Relaxed structures: Fm-3m SnF3(111) on P-31m InSiTe3(0001)

4 cells of SnF3(111) on 3 of InSiTe3(0001), with [01-1] along [1-100]; the film is strained by −0.1% and −0.1% in the plane and −0.5% along its normal. The learned potential PET-MAD placed the film on the substrate, for up to three pairs of terminations. DFT then relaxed up to 6 Å on each side of the interface, with the rest of the substrate held and the rest of the film rigid, and the same atoms of each slab alone.

The interface (96 F, 24 In, 24 Si, 32 Sn and 72 Te atoms), relaxed in r2SCAN+rVV10:
248
Lattice="0 12.2628 0 -10.6199 -6.1314 0 0 0 60.48" pbc="T T F"
Te -9.421 -4.061 7.543
Te -5.884 -2.082 7.54
Te -9.483 -0.005 7.542
Te -2.403 -0.005 7.542
Te -5.881 2.07 7.543
Te -9.424 4.049 7.54
Te -2.344 4.049 7.54
Te -5.943 6.126 7.542
Te -2.341 8.202 7.543
Si -7.083 -0.005 8.281
Si -3.543 6.126 8.281
Si -0.003 12.258 8.281
In -7.079 -4.085 9.432
In -10.618 -2.044 9.431
In -3.539 2.046 9.432
In -7.078 4.087 9.431
In 0.001 8.177 9.432
In -3.538 10.218 9.431
Si -7.08 0 10.581
Si 0 0 10.581
Si -3.54 6.132 10.581
Te -8.279 -2.077 11.321
Te -4.682 0 11.321
Te -8.279 2.077 11.321
Te -1.199 2.077 11.321
Te -4.739 4.055 11.321
Te -8.222 6.131 11.321
Te -1.142 6.131 11.321
Te -4.739 8.208 11.321
Te -1.199 10.186 11.321
Te -9.421 -4.055 14.731
Te -5.881 -2.077 14.731
Te -9.478 0 14.731
Te -2.398 0 14.731
Te -5.881 2.077 14.731
Te -9.421 4.055 14.731
Te -2.341 4.055 14.731
Te -5.938 6.131 14.731
Te -2.341 8.208 14.731
Si -7.08 0 15.474
Si 0 0 15.474
Si -3.54 6.131 15.474
In -7.08 -4.088 16.629
In -3.54 -2.044 16.629
In -3.54 2.044 16.629
In -7.08 4.088 16.629
In 0 4.088 16.629
In 0 8.175 16.629
Si -7.08 0 17.785
Si 0 0 17.785
Si -3.54 6.131 17.785
Te -8.279 -2.077 18.527
Te -4.682 0 18.527
Te -8.279 2.077 18.527
Te -1.199 2.077 18.527
Te -4.739 4.055 18.527
Te -8.222 6.131 18.527
Te -1.142 6.131 18.527
Te -4.739 8.208 18.527
Te -1.199 10.186 18.527
Te -9.421 -4.055 21.938
Te -5.881 -2.077 21.938
Te -9.478 0 21.938
Te -2.398 0 21.938
Te -5.881 2.077 21.938
Te -9.421 4.055 21.938
Te -2.341 4.055 21.938
Te -5.938 6.131 21.938
Te -2.341 8.208 21.938
Si -7.08 0 22.68
Si 0 0 22.68
Si -3.54 6.131 22.68
In -7.08 -4.088 23.835
In -3.54 -2.044 23.835
In -3.54 2.044 23.835
In -7.08 4.088 23.835
In 0 4.088 23.835
In 0 8.175 23.835
Si -7.08 0 24.991
Si 0 0 24.991
Si -3.54 6.131 24.991
Te -8.279 -2.077 25.733
Te -4.682 0 25.733
Te -8.279 2.077 25.733
Te -1.199 2.077 25.733
Te -4.739 4.055 25.733
Te -8.222 6.131 25.733
Te -1.142 6.131 25.733
Te -4.739 8.208 25.733
Te -1.199 10.186 25.733
Te -9.391 -4.085 29.037
Te -9.371 4.065 29.03
Te -5.917 -2.099 29.078
Te -9.484 -0.028 29.088
Te -2.406 0.027 29.056
Te -5.879 2.085 29.102
Te -2.348 4.053 29.11
Te -5.921 6.131 29.097
Te -2.36 8.192 29.059
Si -7.079 0.002 29.821
Si 0 12.243 29.769
Si -3.534 6.133 29.874
In -10.596 -2.148 30.922
In -3.553 -2.037 30.906
In -10.594 2.074 30.894
In -3.533 2.067 31.021
In -7.06 4.126 31.001
In -7.095 8.148 31.002
Si -10.614 -6.123 32.075
Si -7.069 0.002 32.13
Si -3.561 6.103 32.194
Te -1.18 10.159 32.744
Te -4.648 -0.03 32.839
Te -8.283 2.082 32.839
Te -1.127 6.152 32.837
Te -8.322 -2.055 32.853
Te -1.177 2.071 32.881
Te -4.768 4.034 32.931
Te -8.244 6.132 32.881
Te -4.732 8.214 32.853
F -2.169 4.121 35.215
F -6.693 0.558 35.345
F -1.768 -0.736 35.476
Sn -0.32 7.808 35.517
Sn -6.039 -2.158 35.6
F -6.615 6.185 35.626
F -2.395 8.829 35.827
F -7.922 -3.654 35.879
F -9.279 0.16 36.148
F -4.237 -1.32 36.653
F -1.316 6.381 36.71
F -8.395 2.598 36.937
F -3.898 5.575 36.915
Sn -7.602 0.801 37.048
F -5.625 8.504 36.993
Sn -2.295 10.475 36.993
Sn -2.243 4.538 37.092
Sn -7.248 7.199 37.121
F -7.058 -1.2 37.251
F -0.407 9.826 37.362
F -0.466 3.802 37.473
F -8.783 5.977 37.476
F -3.137 2.844 37.64
F -5.95 1.466 37.841
F -2.072 -0.242 38.176
F -7.964 -3.895 38.541
F -6.183 6.291 38.469
F -2.879 9.387 38.478
F -8.419 0.481 38.776
Sn -3.865 1.137 39.039
Sn -9.236 4.194 39.001
F -2.343 5.183 38.956
Sn -3.887 7.051 39.022
Sn -9.193 -1.981 39.097
F -10.028 -3.778 40.339
F -7.276 -1.762 40.339
F -4.719 -0.713 40.339
F -10.397 -0.38 40.33
F -1.966 1.303 40.339
F -10.028 2.353 40.339
F -5.087 2.686 40.33
F -7.276 4.369 40.339
F -4.719 5.419 40.339
F -10.397 5.751 40.33
F -1.966 7.435 40.339
F -5.087 8.817 40.33
Sn -5.694 -1.977 41.504
Sn -0.384 1.089 41.504
Sn -5.694 4.154 41.504
Sn -0.384 7.22 41.504
F -9.427 -5.256 42.676
F -6.667 -3.244 42.668
F -4.117 -2.191 42.676
F -6.298 -0.506 42.678
F -1.357 -0.179 42.668
F -9.427 0.875 42.676
F -0.988 2.56 42.678
F -6.667 2.887 42.668
F -4.117 3.941 42.676
F -6.298 5.626 42.678
F -1.357 5.953 42.668
F -0.988 8.691 42.678
Sn -7.464 1.088 43.997
Sn -2.154 4.153 43.997
Sn -7.464 7.219 43.997
Sn -2.154 10.285 43.997
F -8.627 -3.446 45.315
F -8.258 -0.713 45.324
F -3.317 -0.38 45.315
F -5.506 1.303 45.324
F -2.949 2.353 45.324
F -8.627 2.686 45.315
F -0.196 4.369 45.324
F -8.258 5.419 45.324
F -3.317 5.751 45.315
F -5.506 7.435 45.324
F -2.949 8.485 45.324
F -0.196 10.501 45.324
Sn -9.234 -1.977 46.489
Sn -3.924 1.089 46.489
Sn -9.234 4.154 46.489
Sn -3.924 7.22 46.489
F -10.207 -3.244 47.654
F -7.656 -2.191 47.661
F -9.838 -0.506 47.663
F -4.897 -0.179 47.654
F -2.347 0.875 47.661
F -4.528 2.56 47.663
F -10.207 2.887 47.654
F -7.656 3.941 47.661
F -9.838 5.626 47.663
F -4.897 5.953 47.654
F -2.347 7.006 47.661
F -4.528 8.691 47.663
Sn -5.713 -1.886 48.947
Sn -0.403 7.311 48.947
Sn -0.361 1.067 49.054
Sn -5.67 4.133 49.054
F -7.011 0.132 49.189
F -1.702 9.33 49.189
F -1.113 4.927 49.707
F -6.423 7.993 49.707
F -3.563 -0.96 49.844
F -8.873 2.105 49.844
F -9.003 -5.126 50.187
F -3.693 4.071 50.187
F -6.126 2.337 50.655
F -0.816 11.534 50.655
Sn -7.578 1.03 50.848
F -1.48 2.369 50.759
F -6.79 5.435 50.759
Sn -2.268 10.227 50.848
F -9.087 -0.416 50.935
F -3.777 8.781 50.935
Sn -2.025 4.202 51.269
Sn -7.335 7.267 51.269
F -7.921 -3.015 51.566
F -2.611 6.182 51.566
F -6.704 -0.514 51.805
F -1.394 8.683 51.805
F -0.282 4.389 52.291
F -5.592 7.455 52.291
F -2.934 -1.559 52.602
F -8.244 1.507 52.602
Sn -8.7 -1.423 52.772
Sn -3.39 7.774 52.772
F -2.929 3.792 52.894
F -8.239 6.858 52.894

The strained slab of Fm-3m SnF3(111) alone (96 F and 32 Sn atoms), relaxed in r2SCAN+rVV10:
128
Lattice="0 12.2628 0 -10.6199 -6.1314 0 0 0 32" pbc="T T F"
F -1.849 10.505 7.163
F -7.229 0.758 7.273
Sn -6.202 -2.161 7.465
F -6.761 6.254 7.56
F -1.79 5.045 7.659
F -8.05 -3.555 7.876
Sn -0.838 7.197 7.883
F -2.834 8.215 8.335
F -4.322 -1.522 8.466
F -9.466 0.392 8.819
F -5.744 8.554 8.875
Sn -2.438 10.133 8.937
F -7.084 -1.151 9.109
Sn -7.359 7.245 9.066
Sn -7.549 0.902 9.161
F -2.936 2.603 9.287
F -0.64 9.242 9.305
F -8.09 2.798 9.356
F -0.282 3.605 9.43
F -5.649 1.29 9.492
Sn -2.09 4.369 9.517
F -3.826 5.271 9.502
F -8.821 5.992 9.506
F -2.106 -0.362 9.724
F -1.32 6.314 9.754
F -6.193 6.438 10.423
F -8.006 -3.852 10.526
F -3.084 9.555 10.668
Sn -3.798 1.095 10.948
F -7.899 0.582 11.027
Sn -9.208 4.12 11.002
Sn -4.019 7.172 11.047
Sn -9.193 -1.987 11.105
F -2.1 4.2 11.433
F -10.028 -3.786 12.313
F -7.276 -1.77 12.313
F -4.719 -0.72 12.313
F -10.397 -0.388 12.303
F -1.966 1.296 12.313
F -10.028 2.345 12.313
F -5.087 2.678 12.303
F -7.276 4.361 12.313
F -4.719 5.411 12.313
F -10.397 5.744 12.303
F -1.966 7.427 12.313
F -5.087 8.809 12.303
Sn -5.694 -1.985 13.478
Sn -0.384 1.081 13.478
Sn -5.694 4.147 13.478
Sn -0.384 7.212 13.478
F -9.427 -5.264 14.65
F -6.667 -3.252 14.642
F -4.117 -2.198 14.65
F -1.357 -0.186 14.642
F -9.427 0.867 14.65
F -6.667 2.879 14.642
F -4.117 3.933 14.65
F -1.357 5.945 14.642
F -6.298 -0.513 14.651
F -0.988 2.552 14.651
F -6.298 5.618 14.651
F -0.988 8.684 14.651
Sn -7.464 1.08 15.971
Sn -2.154 4.146 15.971
Sn -7.464 7.211 15.971
Sn -2.154 10.277 15.971
F -8.627 -3.454 17.289
F -8.258 -0.72 17.298
F -3.317 -0.388 17.289
F -5.506 1.296 17.298
F -2.949 2.345 17.298
F -8.627 2.678 17.289
F -0.196 4.362 17.298
F -8.258 5.411 17.298
F -3.317 5.744 17.289
F -5.506 7.427 17.298
F -2.949 8.477 17.298
F -0.196 10.493 17.298
Sn -9.234 -1.985 18.463
Sn -3.924 1.081 18.463
Sn -9.234 4.147 18.463
Sn -3.924 7.212 18.463
F -10.207 -3.252 19.627
F -7.656 -2.198 19.635
F -9.838 -0.513 19.637
F -4.897 -0.186 19.627
F -2.347 0.867 19.635
F -4.528 2.552 19.637
F -10.207 2.879 19.627
F -7.656 3.933 19.635
F -9.838 5.618 19.637
F -4.897 5.945 19.627
F -2.347 6.999 19.635
F -4.528 8.684 19.637
Sn -5.713 -1.894 20.921
Sn -0.403 7.303 20.921
Sn -0.361 1.06 21.028
Sn -5.67 4.125 21.028
F -7.011 0.125 21.163
F -1.702 9.322 21.163
F -1.113 4.92 21.681
F -6.423 7.985 21.681
F -3.563 -0.968 21.818
F -8.873 2.098 21.818
F -9.003 -5.134 22.161
F -3.693 4.063 22.161
F -6.126 2.329 22.629
F -0.816 11.526 22.629
F -1.48 2.362 22.733
F -6.79 5.428 22.733
Sn -7.578 1.023 22.822
Sn -2.268 10.22 22.822
F -9.087 -0.424 22.909
F -3.777 8.774 22.909
Sn -2.025 4.194 23.243
Sn -7.335 7.26 23.243
F -7.921 -3.023 23.54
F -2.611 6.174 23.54
F -6.704 -0.522 23.779
F -1.394 8.675 23.779
F -0.282 4.382 24.265
F -5.592 7.447 24.265
F -2.934 -1.567 24.576
F -8.244 1.499 24.576
Sn -8.7 -1.431 24.746
Sn -3.39 7.766 24.746
F -2.929 3.784 24.868
F -8.239 6.85 24.868
